Relaxed structures from a DFT study of Co(cyclo[CCHCHCHCH]) adsorbed on Co/Si-terminated CoSi(100) precovered with 13.7 Si per nm²

They can include metastable forms and reference structures, such as a clean host or a free molecule. Learned potentials proposed many of the starting structures, and made any amorphous part.

A slab (C5Co49H4Si64), relaxed in rev-vdW-DF2 with the first 48 atoms held:
122
Lattice="12.4992 0 0 -3.1248 9.3744 0 0 0 27.5" pbc="T T F"
Co 0 2.219 6
Co 6.25 2.219 6
Co 3.125 5.344 6
Co 9.374 5.344 6
Co 0 8.469 6
Co 6.25 8.469 6
Si 0.983 0 6.055
Si 7.232 0 6.055
Si 4.107 3.125 6.055
Si 10.357 3.125 6.055
Si 0.983 6.25 6.055
Si 7.232 6.25 6.055
Si 4.687 0.58 6.874
Si 10.937 0.58 6.874
Co 2.468 1.562 6.929
Co 8.718 1.562 6.929
Si 1.562 3.704 6.874
Si 7.812 3.704 6.874
Co -0.657 4.687 6.929
Co 5.593 4.687 6.929
Si -1.562 6.829 6.874
Si 4.687 6.829 6.874
Co 2.468 7.812 6.929
Co 8.718 7.812 6.929
Co 4.687 2.468 8.21
Co 10.937 2.468 8.21
Co 1.562 5.593 8.21
Co 7.812 5.593 8.21
Co -1.562 8.718 8.21
Co 4.687 8.718 8.21
Si 0.58 1.562 8.264
Si 6.829 1.562 8.264
Si 3.704 4.687 8.264
Si 9.954 4.687 8.264
Si 0.58 7.812 8.264
Si 6.829 7.812 8.264
Co 5.344 0 9.138
Co 11.594 0 9.138
Si 3.125 0.983 9.084
Si 9.374 0.983 9.084
Co 2.219 3.125 9.138
Co 8.469 3.125 9.138
Si 0 4.107 9.084
Si 6.25 4.107 9.084
Co -0.906 6.25 9.138
Co 5.344 6.25 9.138
Si 3.125 7.232 9.084
Si 9.374 7.232 9.084
Co 0.014 2.22 10.414
Co 6.248 2.211 10.428
Co 3.124 5.338 10.427
Co 9.377 5.336 10.421
Co -0.001 8.464 10.43
Co 6.239 8.454 10.433
Si 0.985 0.017 10.498
Si 7.235 0.004 10.508
Si 4.113 3.114 10.484
Si 10.365 3.134 10.482
Si 0.983 6.25 10.479
Si 7.23 6.242 10.472
Si 4.692 0.583 11.291
Si 10.942 0.591 11.26
Si 1.553 3.694 11.298
Si 7.812 3.684 11.293
Co -0.65 4.709 11.336
Co 5.602 4.676 11.347
Si 4.69 6.841 11.303
Si -1.574 6.853 11.285
Co 2.495 7.806 11.324
Co 8.73 7.798 11.299
Co 2.468 1.578 11.365
Co 8.71 1.566 11.356
Co 10.967 2.475 12.604
Co 1.538 5.525 12.64
Co 7.824 5.52 12.624
Co 4.73 2.454 12.689
Si 3.722 4.657 12.657
Si 9.994 4.662 12.741
Si 6.842 7.749 12.745
Si 0.613 7.765 12.727
Co 4.719 8.743 12.745
Co -1.546 8.753 12.684
Si 0.59 1.611 12.797
Si 6.869 1.587 12.806
Si 9.498 0.903 13.444
Co 8.484 9.26 13.398
Si 3.164 0.858 13.467
Co -0.959 6.322 13.503
Si 9.337 7.138 13.457
Si 3.097 7.17 13.468
Co 2.228 9.284 13.484
Si 6.23 4.045 13.575
Si -0.045 4.125 13.561
Co 5.291 6.231 13.554
Co 8.459 3.129 13.659
Co 2.218 3.157 13.721
Si 4.087 2.683 14.907
Si 2.708 5.236 14.866
Si 8.41 5.217 14.91
Si 3.764 9.326 15.109
Si 0.469 0.094 15.18
Si -0.809 7.932 15.154
Si 5.521 7.719 15.282
Si 7.437 9.213 15.494
Si 4.27 0.073 15.593
Si 9.773 2.101 15.614
Si 7.515 2.216 15.59
Si -1.808 5.725 15.628
Si 1.171 2.34 15.657
Si -0.873 3.535 15.729
Si 6.144 5.457 15.732
Si 5.765 3.287 16.65
Co 4.056 1.893 17.007
C 2.056 2.224 17.313
H 2.046 0 17.711
H 2.801 4.312 17.697
C 2.452 0.983 17.942
C 2.828 3.253 17.948
C 3.446 1.25 18.937
C 3.686 2.65 18.933
H 3.939 0.514 19.565
H 4.388 3.18 19.572

A slab (C5Co49H4Si64), relaxed in rev-vdW-DF2 with the first 48 atoms held:
122
Lattice="12.4992 0 0 -3.1248 9.3744 0 0 0 27.5" pbc="T T F"
Co 0 2.219 6
Co 6.25 2.219 6
Co 3.125 5.344 6
Co 9.374 5.344 6
Co 0 8.469 6
Co 6.25 8.469 6
Si 0.983 0 6.055
Si 7.232 0 6.055
Si 4.107 3.125 6.055
Si 10.357 3.125 6.055
Si 0.983 6.25 6.055
Si 7.232 6.25 6.055
Si 4.687 0.58 6.874
Si 10.937 0.58 6.874
Co 2.468 1.562 6.929
Co 8.718 1.562 6.929
Si 1.562 3.704 6.874
Si 7.812 3.704 6.874
Co -0.657 4.687 6.929
Co 5.593 4.687 6.929
Si -1.562 6.829 6.874
Si 4.687 6.829 6.874
Co 2.468 7.812 6.929
Co 8.718 7.812 6.929
Co 4.687 2.468 8.21
Co 10.937 2.468 8.21
Co 1.562 5.593 8.21
Co 7.812 5.593 8.21
Co -1.562 8.718 8.21
Co 4.687 8.718 8.21
Si 0.58 1.562 8.264
Si 6.829 1.562 8.264
Si 3.704 4.687 8.264
Si 9.954 4.687 8.264
Si 0.58 7.812 8.264
Si 6.829 7.812 8.264
Co 5.344 0 9.138
Co 11.594 0 9.138
Si 3.125 0.983 9.084
Si 9.374 0.983 9.084
Co 2.219 3.125 9.138
Co 8.469 3.125 9.138
Si 0 4.107 9.084
Si 6.25 4.107 9.084
Co -0.906 6.25 9.138
Co 5.344 6.25 9.138
Si 3.125 7.232 9.084
Si 9.374 7.232 9.084
Co 0.016 2.218 10.412
Co 6.247 2.212 10.427
Co 3.119 5.338 10.431
Co 9.385 5.336 10.42
Co 0.006 8.457 10.433
Co 6.247 8.462 10.43
Si 0.989 0.007 10.491
Si 7.235 0.006 10.517
Si 4.112 3.124 10.487
Si 10.359 3.132 10.475
Si 0.982 6.247 10.476
Si 7.238 6.251 10.464
Si 4.706 0.587 11.276
Si 10.941 0.59 11.264
Si 1.563 3.687 11.297
Si 7.8 3.686 11.294
Co -0.656 4.699 11.343
Co 5.609 4.69 11.324
Si -1.563 6.842 11.295
Si 4.691 6.846 11.3
Co 2.509 7.781 11.347
Co 8.746 7.808 11.309
Co 2.462 1.568 11.351
Co 8.691 1.582 11.38
Co 10.948 2.473 12.586
Co 1.529 5.5 12.64
Co 7.844 5.524 12.603
Co 4.713 2.474 12.685
Si 9.979 4.639 12.74
Si 3.745 4.684 12.688
Si 0.624 7.748 12.724
Si 6.862 7.784 12.721
Co -1.54 8.736 12.7
Co 4.732 8.754 12.739
Si 0.587 1.597 12.8
Si 6.85 1.592 12.856
Si 3.194 0.838 13.401
Co 2.242 9.267 13.439
Co 8.494 9.286 13.434
Si 9.489 0.928 13.461
Si -0.051 4.055 13.536
Si 6.211 4.09 13.541
Co -0.935 6.279 13.522
Co 5.338 6.269 13.509
Si 9.34 7.144 13.469
Si 3.137 7.165 13.563
Co 2.233 3.133 13.661
Co 8.396 3.135 13.758
Si 2.351 5.306 14.823
Si 8.422 5.268 14.905
Si 4.063 2.456 14.992
Si -0.839 7.964 15.107
Si 5.44 7.845 15.178
Si 0.447 0.141 15.254
Si 3.567 9.348 15.279
Si 4.264 0.035 15.542
Si 1.062 2.479 15.529
Si 7.399 9.268 15.515
Si 9.691 2.142 15.63
Si 6.213 5.638 15.669
Si -1.848 5.807 15.683
Si 7.428 2.209 15.794
Si -0.985 3.61 15.766
Si 5.603 3.545 16.443
Co 2.677 3.752 16.381
H 4.021 5.89 17.722
C 4.259 3.648 17.76
C 3.574 4.913 17.894
H 3.457 1.556 18.006
C 3.28 2.629 18.033
C 2.211 4.673 18.248
C 2.027 3.262 18.326
H 1.448 5.43 18.413
H 1.106 2.754 18.605

A slab (C5Co49H4Si64), relaxed in rev-vdW-DF2 with the first 48 atoms held:
122
Lattice="12.4992 0 0 -3.1248 9.3744 0 0 0 27.5" pbc="T T F"
Co 0 2.219 6
Co 6.25 2.219 6
Co 3.125 5.344 6
Co 9.374 5.344 6
Co 0 8.469 6
Co 6.25 8.469 6
Si 0.983 0 6.055
Si 7.232 0 6.055
Si 4.107 3.125 6.055
Si 10.357 3.125 6.055
Si 0.983 6.25 6.055
Si 7.232 6.25 6.055
Si 4.687 0.58 6.874
Si 10.937 0.58 6.874
Co 2.468 1.562 6.929
Co 8.718 1.562 6.929
Si 1.562 3.704 6.874
Si 7.812 3.704 6.874
Co -0.657 4.687 6.929
Co 5.593 4.687 6.929
Si -1.562 6.829 6.874
Si 4.687 6.829 6.874
Co 2.468 7.812 6.929
Co 8.718 7.812 6.929
Co 4.687 2.468 8.21
Co 10.937 2.468 8.21
Co 1.562 5.593 8.21
Co 7.812 5.593 8.21
Co -1.562 8.718 8.21
Co 4.687 8.718 8.21
Si 0.58 1.562 8.264
Si 6.829 1.562 8.264
Si 3.704 4.687 8.264
Si 9.954 4.687 8.264
Si 0.58 7.812 8.264
Si 6.829 7.812 8.264
Co 5.344 0 9.138
Co 11.594 0 9.138
Si 3.125 0.983 9.084
Si 9.374 0.983 9.084
Co 2.219 3.125 9.138
Co 8.469 3.125 9.138
Si 0 4.107 9.084
Si 6.25 4.107 9.084
Co -0.906 6.25 9.138
Co 5.344 6.25 9.138
Si 3.125 7.232 9.084
Si 9.374 7.232 9.084
Co 0.009 2.222 10.412
Co 6.264 2.215 10.401
Co 3.123 5.336 10.43
Co 9.377 5.34 10.439
Co -0.014 8.454 10.441
Co 6.246 8.457 10.434
Si 0.985 0.003 10.513
Si 7.235 0.005 10.5
Si 4.12 3.125 10.463
Si 10.361 3.137 10.482
Si 0.977 6.246 10.487
Si 7.236 6.247 10.479
Si 4.69 0.579 11.259
Si 10.95 0.572 11.274
Si 1.566 3.691 11.29
Si 7.804 3.686 11.291
Co 5.615 4.697 11.338
Si 4.684 6.845 11.287
Si -1.565 6.859 11.322
Co 2.491 7.805 11.307
Co 8.744 7.797 11.331
Co 2.453 1.569 11.356
Co 8.689 1.575 11.353
Co -0.653 4.71 11.373
Co 10.955 2.446 12.589
Co 4.71 2.453 12.569
Co 1.522 5.502 12.643
Si 3.733 4.621 12.665
Si 9.985 4.632 12.739
Co 7.81 5.497 12.67
Si 6.855 7.743 12.738
Si 0.601 7.758 12.749
Co 4.728 8.73 12.728
Si 0.58 1.612 12.782
Si 6.84 1.576 12.836
Co -1.524 8.792 12.781
Si 9.453 0.91 13.403
Co 2.223 9.286 13.43
Si 3.24 0.922 13.473
Co 5.266 6.279 13.528
Si 9.351 7.136 13.492
Si 3.068 7.182 13.458
Co 8.45 9.254 13.499
Si -0.013 4.045 13.592
Si 6.168 4.025 13.559
Co -0.948 6.258 13.556
Co 2.272 3.099 13.654
Co 8.47 3.072 13.678
Si 2.728 5.226 14.821
Si 8.285 5.079 14.906
Si 0.72 0.065 15.012
Si 5.421 7.911 15.132
Si 6.7 0.002 15.249
Si -0.599 7.787 15.278
Si 9.772 2.145 15.592
Si 3.43 2.227 15.645
Si 1.134 2.386 15.588
Si 10.418 5.876 15.636
Si 7.41 9.194 15.573
Si 1.215 9.332 15.562
Si 7.457 2.217 15.672
Si 6.044 5.636 15.678
Si -0.904 3.718 15.801
Si 5.443 3.434 15.884
Co -2.363 7.856 16.666
C 8.313 8.691 17.188
H 7.753 6.531 17.468
H 0.208 1.127 17.708
C 8.408 7.362 17.719
C 0.017 0.063 17.832
C 9.533 7.287 18.608
C -2.376 8.579 18.694
H 9.855 6.396 19.142
H -1.522 8.862 19.304

A slab (C5Co49H4Si64), relaxed in rev-vdW-DF2 with the first 48 atoms held:
122
Lattice="12.4992 0 0 -3.1248 9.3744 0 0 0 27.5" pbc="T T F"
Co 0 2.219 6
Co 6.25 2.219 6
Co 3.125 5.344 6
Co 9.374 5.344 6
Co 0 8.469 6
Co 6.25 8.469 6
Si 0.983 0 6.055
Si 7.232 0 6.055
Si 4.107 3.125 6.055
Si 10.357 3.125 6.055
Si 0.983 6.25 6.055
Si 7.232 6.25 6.055
Si 4.687 0.58 6.874
Si 10.937 0.58 6.874
Co 2.468 1.562 6.929
Co 8.718 1.562 6.929
Si 1.562 3.704 6.874
Si 7.812 3.704 6.874
Co -0.657 4.687 6.929
Co 5.593 4.687 6.929
Si -1.562 6.829 6.874
Si 4.687 6.829 6.874
Co 2.468 7.812 6.929
Co 8.718 7.812 6.929
Co 4.687 2.468 8.21
Co 10.937 2.468 8.21
Co 1.562 5.593 8.21
Co 7.812 5.593 8.21
Co -1.562 8.718 8.21
Co 4.687 8.718 8.21
Si 0.58 1.562 8.264
Si 6.829 1.562 8.264
Si 3.704 4.687 8.264
Si 9.954 4.687 8.264
Si 0.58 7.812 8.264
Si 6.829 7.812 8.264
Co 5.344 0 9.138
Co 11.594 0 9.138
Si 3.125 0.983 9.084
Si 9.374 0.983 9.084
Co 2.219 3.125 9.138
Co 8.469 3.125 9.138
Si 0 4.107 9.084
Si 6.25 4.107 9.084
Co -0.906 6.25 9.138
Co 5.344 6.25 9.138
Si 3.125 7.232 9.084
Si 9.374 7.232 9.084
Co 0.001 2.21 10.43
Co 6.258 2.214 10.407
Co 3.128 5.325 10.431
Co 9.376 5.351 10.417
Co -0.011 8.465 10.434
Co 6.251 8.461 10.428
Si 0.982 0.01 10.517
Si 7.234 0.006 10.491
Si 4.114 3.116 10.476
Si 10.366 3.124 10.482
Si 0.987 6.244 10.475
Si 7.233 6.257 10.475
Si 4.687 0.582 11.267
Si 10.94 0.597 11.287
Co 8.715 1.569 11.346
Si 1.555 3.685 11.301
Si 7.801 3.69 11.28
Co -0.638 4.694 11.33
Co 5.607 4.686 11.342
Si 4.685 6.822 11.293
Si -1.562 6.862 11.298
Co 2.486 7.801 11.299
Co 8.744 7.815 11.34
Co 2.439 1.564 11.392
Co 4.713 2.451 12.602
Co 1.559 5.525 12.627
Co 7.834 5.526 12.619
Co 10.976 2.496 12.687
Si 3.746 4.607 12.682
Si 9.992 4.717 12.654
Si 6.836 7.749 12.727
Si 0.627 7.758 12.73
Co 4.696 8.696 12.659
Si 6.848 1.588 12.791
Co -1.529 8.737 12.785
Si 0.601 1.589 12.864
Si 9.392 0.883 13.434
Co 2.24 9.285 13.438
Si 3.246 0.914 13.488
Co -0.923 6.253 13.518
Si 3.095 7.184 13.47
Si 9.32 7.161 13.51
Co 8.434 9.307 13.469
Co 8.461 3.17 13.602
Si 6.226 4.048 13.558
Si 0.008 4.104 13.575
Co 5.314 6.247 13.564
Co 2.229 3.118 13.713
Si 10.326 2.937 14.872
Si 2.869 5.248 14.856
Si 8.417 5.234 14.922
Si -0.843 7.965 15.084
Si 5.469 7.799 15.237
Si 3.652 9.343 15.181
Si 0.404 0.095 15.262
Si 10.345 0.082 15.559
Si 7.885 2.056 15.63
Si 3.526 2.278 15.611
Si -1.682 5.611 15.568
Si 1.164 9.311 15.557
Si 1.195 2.4 15.699
Si 5.719 3.272 15.841
Si 6.134 5.565 15.776
Si -0.563 3.775 16.581
Co 9.828 1.908 16.827
C 11.066 3.011 18.05
H 9.226 4.325 18.148
H 12.129 1.034 18.272
C 9.682 3.348 18.302
C 11.211 1.611 18.37
C 9.004 2.168 18.747
C 9.949 1.102 18.802
H 7.952 2.1 19.015
H 9.741 0.079 19.106
